Relaxed structures from a DFT study of CoCp(CO)2 adsorbed on bare monoclinic ZrO2(-111)

They can include metastable forms and reference structures, such as a clean host or a free molecule. Learned potentials proposed many of the starting structures, and made any amorphous part.

A slab (C7CoH5O74Zr36), relaxed in r2SCAN+rVV10 with the first 36 atoms held:
123
Lattice="11.9703 0 0 -4.9808 11.1149 0 0 0 30" pbc="T T F"
O 8.003 3.232 5
O 2.352 6.937 5
O -3.298 10.642 5
O 10.682 0.442 5.446
O 5.032 4.147 5.446
O -0.619 7.852 5.446
O 4.436 0.532 5.537
O -1.214 4.237 5.537
O 5.106 7.942 5.537
O 8.232 0.659 5.926
Zr 9.528 2.347 5.899
O 2.582 4.364 5.926
Zr 3.877 6.052 5.899
O -3.069 8.069 5.926
Zr -1.773 9.757 5.899
O 1.8 2.027 6.142
O 8.12 5.732 6.142
O 2.47 9.437 6.142
Zr 3.832 2.599 6.155
Zr -1.819 6.304 6.155
Zr 4.501 10.009 6.155
Zr 6.307 0.128 6.431
Zr 0.589 0.353 6.428
Zr 0.657 3.833 6.431
Zr 6.909 4.058 6.428
Zr 6.976 7.538 6.431
Zr 1.258 7.763 6.428
O 5.876 2.143 6.948
O 0.226 5.848 6.948
O 6.546 9.553 6.948
O -0.562 2.257 7.149
O 5.758 5.962 7.149
O 0.108 9.667 7.149
O 8.593 3.098 7.498
O 2.943 6.803 7.498
O -2.708 10.508 7.498
O 3.778 2.972 8.133
O -1.873 6.665 8.137
O 4.444 10.363 8.137
O 6.695 0.216 8.507
O 1.046 3.922 8.512
O 7.364 7.624 8.518
O 0.241 0.302 8.735
O 6.561 4.018 8.746
O 0.911 7.716 8.733
Zr -0.112 5.769 9.045
Zr 6.215 9.485 9.047
Zr 5.54 2.079 9.068
O 4.248 0.469 9.174
O -1.4 4.175 9.195
O 4.923 7.884 9.215
Zr -0.27 2.296 9.288
Zr 6.034 6.009 9.336
Zr 0.397 9.71 9.279
Zr 8.614 3.577 9.498
Zr 2.966 7.326 9.504
Zr -2.677 11.022 9.512
O 9.749 1.72 9.594
O 4.093 5.441 9.636
O -1.553 9.13 9.608
Zr -2.841 7.552 9.746
Zr 8.442 0.138 9.758
Zr 2.815 3.82 9.765
O 1.779 1.885 10.061
O 8.124 5.583 10.062
O 2.444 9.313 10.059
O 7.31 1.979 10.286
O 1.653 5.698 10.286
O -3.998 9.389 10.296
O 4.517 2.898 10.665
O -1.086 6.637 10.668
O 5.235 10.354 10.665
O -0.231 2.822 11.307
O 0.425 10.258 11.295
O 6.124 6.543 11.371
O -2.383 11.046 11.647
O 8.94 3.647 11.659
O 3.257 7.411 11.664
O 8.102 0.082 11.854
O 2.439 3.744 11.862
O -3.186 7.444 11.851
Zr 7.843 5.458 12.223
O 6.504 3.911 12.309
Zr 2.016 5.779 12.335
Zr 1.465 1.831 12.358
Zr 7.694 2.074 12.423
Zr 2.082 9.29 12.36
Zr -3.608 9.463 12.374
O 0.246 0.146 12.646
Zr -1.137 7.014 12.649
O 0.882 7.598 12.604
Zr 5.205 10.744 12.637
Zr 4.518 3.35 12.695
O 5.777 1.565 12.897
Zr -1.146 3.535 12.925
O 0.127 5.257 12.941
Zr 5.021 7.37 12.913
O 6.456 8.898 12.934
Zr -0.515 11.004 12.894
O 3.904 5.387 13.09
O 9.676 1.619 13.175
O -2.337 5.45 13.331
O -1.746 9.065 13.262
O 3.971 9.218 13.324
O 3.314 1.734 13.354
O 0.386 2.655 13.809
O 0.991 10.088 13.801
O 6.727 6.089 13.939
O 7.762 2.978 14.613
C 5.81 5.866 14.889
O 5.056 6.905 15.02
C 6.801 3.506 15.073
H 2.749 3.296 15.279
Co 5.47 4.246 15.718
C 3.491 3.582 16.011
H 3.18 5.773 16.263
H 4.564 1.663 16.425
C 4.421 2.709 16.649
C 3.679 4.869 16.571
C 5.144 3.457 17.628
C 4.694 4.796 17.576
H 5.062 5.622 18.164
H 5.935 3.074 18.254

A slab (C7CoH5O74Zr36), relaxed in r2SCAN+rVV10 with the first 36 atoms held:
123
Lattice="11.9703 0 0 -4.9808 11.1149 0 0 0 30" pbc="T T F"
O 8.003 3.232 5
O 2.352 6.937 5
O -3.298 10.642 5
O 10.682 0.442 5.446
O 5.032 4.147 5.446
O -0.619 7.852 5.446
O 4.436 0.532 5.537
O -1.214 4.237 5.537
O 5.106 7.942 5.537
O 8.232 0.659 5.926
Zr 9.528 2.347 5.899
O 2.582 4.364 5.926
Zr 3.877 6.052 5.899
O -3.069 8.069 5.926
Zr -1.773 9.757 5.899
O 1.8 2.027 6.142
O 8.12 5.732 6.142
O 2.47 9.437 6.142
Zr 3.832 2.599 6.155
Zr -1.819 6.304 6.155
Zr 4.501 10.009 6.155
Zr 6.307 0.128 6.431
Zr 0.589 0.353 6.428
Zr 0.657 3.833 6.431
Zr 6.909 4.058 6.428
Zr 6.976 7.538 6.431
Zr 1.258 7.763 6.428
O 5.876 2.143 6.948
O 0.226 5.848 6.948
O 6.546 9.553 6.948
O -0.562 2.257 7.149
O 5.758 5.962 7.149
O 0.108 9.667 7.149
O 8.593 3.098 7.498
O 2.943 6.803 7.498
O -2.708 10.508 7.498
O 3.778 2.96 8.137
O -1.876 6.658 8.138
O 4.448 10.381 8.133
O 6.696 0.217 8.512
O 1.044 3.919 8.518
O 7.365 7.626 8.507
O 0.241 0.313 8.746
O 6.562 4.011 8.733
O 0.91 7.712 8.734
Zr 5.539 2.064 9.045
Zr -0.105 5.78 9.047
Zr 6.21 9.489 9.067
O 4.25 0.47 9.195
O -1.397 4.179 9.215
O 4.918 7.879 9.175
Zr -0.285 2.304 9.336
Zr 6.048 6.005 9.28
Zr 0.399 9.706 9.288
Zr 8.617 3.62 9.505
Zr 2.974 7.317 9.512
Zr -2.686 10.987 9.498
O 9.743 1.736 9.635
O 4.098 5.426 9.609
O -1.552 9.131 9.594
Zr 2.81 3.848 9.746
Zr 8.464 0.115 9.763
Zr -2.859 7.548 9.759
O 1.805 1.878 10.062
O 8.095 5.608 10.061
O 2.448 9.295 10.06
O 7.303 1.993 10.286
O 1.653 5.685 10.295
O -3.991 9.389 10.287
O 4.565 2.933 10.668
O -1.085 6.65 10.664
O 5.188 10.309 10.665
O 6.076 6.553 11.296
O 0.439 10.233 11.307
O -0.196 2.836 11.37
O 3.268 7.342 11.648
O 8.909 3.702 11.665
O -2.361 11.057 11.659
O 8.09 0.039 11.858
O 2.465 3.74 11.851
O -3.199 7.493 11.855
Zr 1.525 1.754 12.222
O 0.185 0.207 12.314
Zr 7.668 2.071 12.337
Zr 7.733 5.585 12.36
Zr 2.043 5.758 12.374
Zr 2.134 9.242 12.358
Zr -3.606 9.485 12.426
Zr 4.514 3.31 12.649
O 6.534 3.892 12.605
Zr -1.115 7.04 12.636
O 0.916 7.557 12.645
Zr 5.188 10.759 12.69
O 5.778 1.552 12.941
Zr -1.297 3.665 12.914
O 0.136 5.194 12.931
Zr 5.136 7.3 12.896
O 6.447 8.976 12.899
Zr -0.477 10.946 12.925
O 9.554 1.676 13.101
O -1.624 9.029 13.174
O 3.315 1.745 13.33
O 3.905 5.36 13.262
O -2.348 5.513 13.323
O 3.983 9.147 13.353
O 6.643 6.383 13.801
O 1.054 10.063 13.809
O 0.413 2.397 13.935
O -3.532 10.391 14.612
C -0.494 2.177 14.895
O -1.256 3.21 15.02
C -4.479 10.929 15.088
H 3.591 10.424 15.419
Co 11.162 0.573 15.757
H 8.72 1.924 16.074
C 4.272 10.877 16.125
C 9.3 1.123 16.503
H 5.524 9.148 16.802
C 5.274 10.196 16.882
C 10.304 1.288 17.512
C 10.882 0.022 17.755
H 10.583 2.222 17.972
H 6.71 10.925 18.436

A slab (C7CoH5O74Zr36), relaxed in r2SCAN+rVV10 with the first 36 atoms held:
123
Lattice="11.9703 0 0 -4.9808 11.1149 0 0 0 30" pbc="T T F"
O 8.003 3.232 5
O 2.352 6.937 5
O -3.298 10.642 5
O 10.682 0.442 5.446
O 5.032 4.147 5.446
O -0.619 7.852 5.446
O 4.436 0.532 5.537
O -1.214 4.237 5.537
O 5.106 7.942 5.537
O 8.232 0.659 5.926
Zr 9.528 2.347 5.899
O 2.582 4.364 5.926
Zr 3.877 6.052 5.899
O -3.069 8.069 5.926
Zr -1.773 9.757 5.899
O 1.8 2.027 6.142
O 8.12 5.732 6.142
O 2.47 9.437 6.142
Zr 3.832 2.599 6.155
Zr -1.819 6.304 6.155
Zr 4.501 10.009 6.155
Zr 6.307 0.128 6.431
Zr 0.589 0.353 6.428
Zr 0.657 3.833 6.431
Zr 6.909 4.058 6.428
Zr 6.976 7.538 6.431
Zr 1.258 7.763 6.428
O 5.876 2.143 6.948
O 0.226 5.848 6.948
O 6.546 9.553 6.948
O -0.562 2.257 7.149
O 5.758 5.962 7.149
O 0.108 9.667 7.149
O 8.593 3.098 7.498
O 2.943 6.803 7.498
O -2.708 10.508 7.498
O 3.773 2.952 8.136
O -1.889 6.634 8.137
O 4.442 10.355 8.142
O 6.696 0.204 8.514
O 1.033 3.908 8.521
O 7.36 7.627 8.507
O 0.244 0.31 8.737
O 6.564 4.006 8.734
O 0.915 7.714 8.735
Zr 5.537 2.069 9.048
Zr 6.208 9.473 9.048
Zr -0.105 5.781 9.075
O 4.259 0.471 9.213
O 4.915 7.888 9.22
Zr -0.291 2.293 9.33
O -1.387 4.169 9.292
Zr 6.051 6.003 9.278
Zr 0.396 9.694 9.289
Zr 8.61 3.596 9.51
Zr 2.957 7.291 9.54
Zr -2.68 11 9.478
O 9.719 1.716 9.568
O 4.104 5.429 9.589
O -1.571 9.149 9.559
Zr 2.805 3.865 9.748
Zr 8.448 0.115 9.759
Zr -2.842 7.542 9.761
O 1.793 1.888 10.066
O 8.099 5.588 10.074
O 2.455 9.284 10.089
O 7.293 1.969 10.3
O 1.657 5.678 10.297
O -4.004 9.398 10.295
O -1.082 6.742 10.633
O 4.573 2.947 10.662
O 5.264 10.388 10.673
O 6.073 6.544 11.285
O 0.405 10.156 11.323
O -0.295 2.583 11.412
O -2.411 11.063 11.619
O 8.915 3.602 11.657
O 3.214 7.308 11.701
O 2.458 3.718 11.827
O 8.115 0.029 11.859
O -3.185 7.482 11.863
Zr 1.538 1.754 12.223
Zr 7.67 2.025 12.379
Zr 7.705 5.556 12.352
Zr 2.098 9.191 12.38
Zr -3.623 9.487 12.383
O -0.049 5.142 12.515
Zr 2.001 5.689 12.498
Zr 4.52 3.301 12.645
O 6.555 3.852 12.63
Zr -1.164 6.996 12.669
O 0.883 7.503 12.717
Zr 5.192 10.707 12.653
O 0.272 0.202 12.827
O 5.777 1.519 12.925
Zr -1.337 3.602 12.911
Zr 5.11 7.25 12.885
O 6.425 8.961 12.851
Zr -0.502 10.925 12.93
O 4.04 5.326 13.153
O 9.549 1.646 13.301
O 3.318 1.714 13.333
O -2.418 5.446 13.285
O -1.764 9.126 13.264
O 3.986 9.16 13.35
O 6.648 6.387 13.792
O 1.019 10.045 13.813
O 0.617 2.821 13.879
O 1.712 4.68 14.441
C 0.744 3.893 14.665
O -0.729 6.807 15.045
C -0.716 5.703 15.45
H 11.027 1.297 15.51
H 8.764 2.729 15.742
Co -0.663 4.083 15.844
C 10.847 2.088 16.219
C 9.664 2.864 16.32
C -0.189 2.566 17.193
H 0.808 2.185 17.349
C 9.874 3.834 17.339
H 9.176 4.603 17.632
C -0.792 3.638 17.889
H -0.337 4.231 18.665

A slab (C7CoH5O74Zr36), relaxed in r2SCAN+rVV10 with the first 36 atoms held:
123
Lattice="11.9703 0 0 -4.9808 11.1149 0 0 0 30" pbc="T T F"
O 8.003 3.232 5
O 2.352 6.937 5
O -3.298 10.642 5
O 10.682 0.442 5.446
O 5.032 4.147 5.446
O -0.619 7.852 5.446
O 4.436 0.532 5.537
O -1.214 4.237 5.537
O 5.106 7.942 5.537
O 8.232 0.659 5.926
Zr 9.528 2.347 5.899
O 2.582 4.364 5.926
Zr 3.877 6.052 5.899
O -3.069 8.069 5.926
Zr -1.773 9.757 5.899
O 1.8 2.027 6.142
O 8.12 5.732 6.142
O 2.47 9.437 6.142
Zr 3.832 2.599 6.155
Zr -1.819 6.304 6.155
Zr 4.501 10.009 6.155
Zr 6.307 0.128 6.431
Zr 0.589 0.353 6.428
Zr 0.657 3.833 6.431
Zr 6.909 4.058 6.428
Zr 6.976 7.538 6.431
Zr 1.258 7.763 6.428
O 5.876 2.143 6.948
O 0.226 5.848 6.948
O 6.546 9.553 6.948
O -0.562 2.257 7.149
O 5.758 5.962 7.149
O 0.108 9.667 7.149
O 8.593 3.098 7.498
O 2.943 6.803 7.498
O -2.708 10.508 7.498
O 3.778 2.96 8.137
O -1.876 6.658 8.138
O 4.448 10.382 8.133
O 6.696 0.217 8.512
O 1.045 3.919 8.518
O 7.365 7.626 8.507
O 0.242 0.313 8.746
O 6.562 4.011 8.733
O 0.911 7.712 8.734
Zr 5.539 2.064 9.045
Zr -0.105 5.78 9.047
Zr 6.21 9.489 9.067
O 4.25 0.47 9.195
O -1.397 4.179 9.215
O 4.918 7.879 9.174
Zr -0.285 2.304 9.336
Zr 6.048 6.006 9.28
Zr 0.399 9.706 9.288
Zr 8.617 3.621 9.505
Zr 2.973 7.317 9.512
Zr -2.686 10.987 9.498
O 9.743 1.736 9.635
O 4.098 5.426 9.609
O -1.552 9.131 9.594
Zr 2.81 3.848 9.746
Zr 8.464 0.115 9.764
Zr -2.859 7.548 9.758
O 1.805 1.878 10.062
O 8.095 5.608 10.061
O 2.448 9.295 10.06
O 7.303 1.993 10.286
O 1.653 5.685 10.295
O -3.991 9.389 10.287
O 4.564 2.933 10.668
O -1.085 6.65 10.664
O 5.188 10.308 10.665
O 6.076 6.554 11.296
O 0.439 10.233 11.307
O -0.196 2.837 11.37
O 3.268 7.342 11.648
O 8.909 3.703 11.665
O -2.361 11.058 11.659
O 8.09 0.04 11.859
O 2.465 3.74 11.851
O -3.199 7.493 11.854
Zr 1.525 1.754 12.222
O 0.185 0.207 12.313
Zr 7.668 2.072 12.337
Zr 7.733 5.585 12.36
Zr 2.043 5.758 12.374
Zr 2.134 9.242 12.358
Zr -3.606 9.485 12.425
Zr 4.514 3.31 12.649
O 6.534 3.893 12.605
Zr -1.114 7.04 12.636
O 0.917 7.557 12.645
Zr 5.188 10.759 12.691
O 5.778 1.552 12.941
Zr -1.297 3.666 12.914
O 0.136 5.194 12.932
Zr 5.136 7.3 12.896
O 6.447 8.975 12.898
Zr -0.477 10.946 12.925
O 9.554 1.677 13.099
O -1.624 9.029 13.174
O 3.315 1.745 13.33
O 3.905 5.36 13.262
O -2.348 5.513 13.324
O 3.983 9.147 13.353
O 6.642 6.383 13.801
O 1.055 10.064 13.809
O 0.413 2.395 13.936
O -3.534 10.39 14.611
C -0.496 2.174 14.894
O -1.257 3.209 15.02
C -4.483 10.927 15.084
H 3.551 10.484 15.393
Co 11.154 0.567 15.749
H 8.745 1.961 16.116
C 4.249 10.902 16.104
C 9.308 1.137 16.52
H 5.466 9.13 16.729
C 5.238 10.179 16.837
C 10.318 1.252 17.529
C 5.889 11.082 17.733
H 10.618 2.166 18.016
H 6.697 10.835 18.403
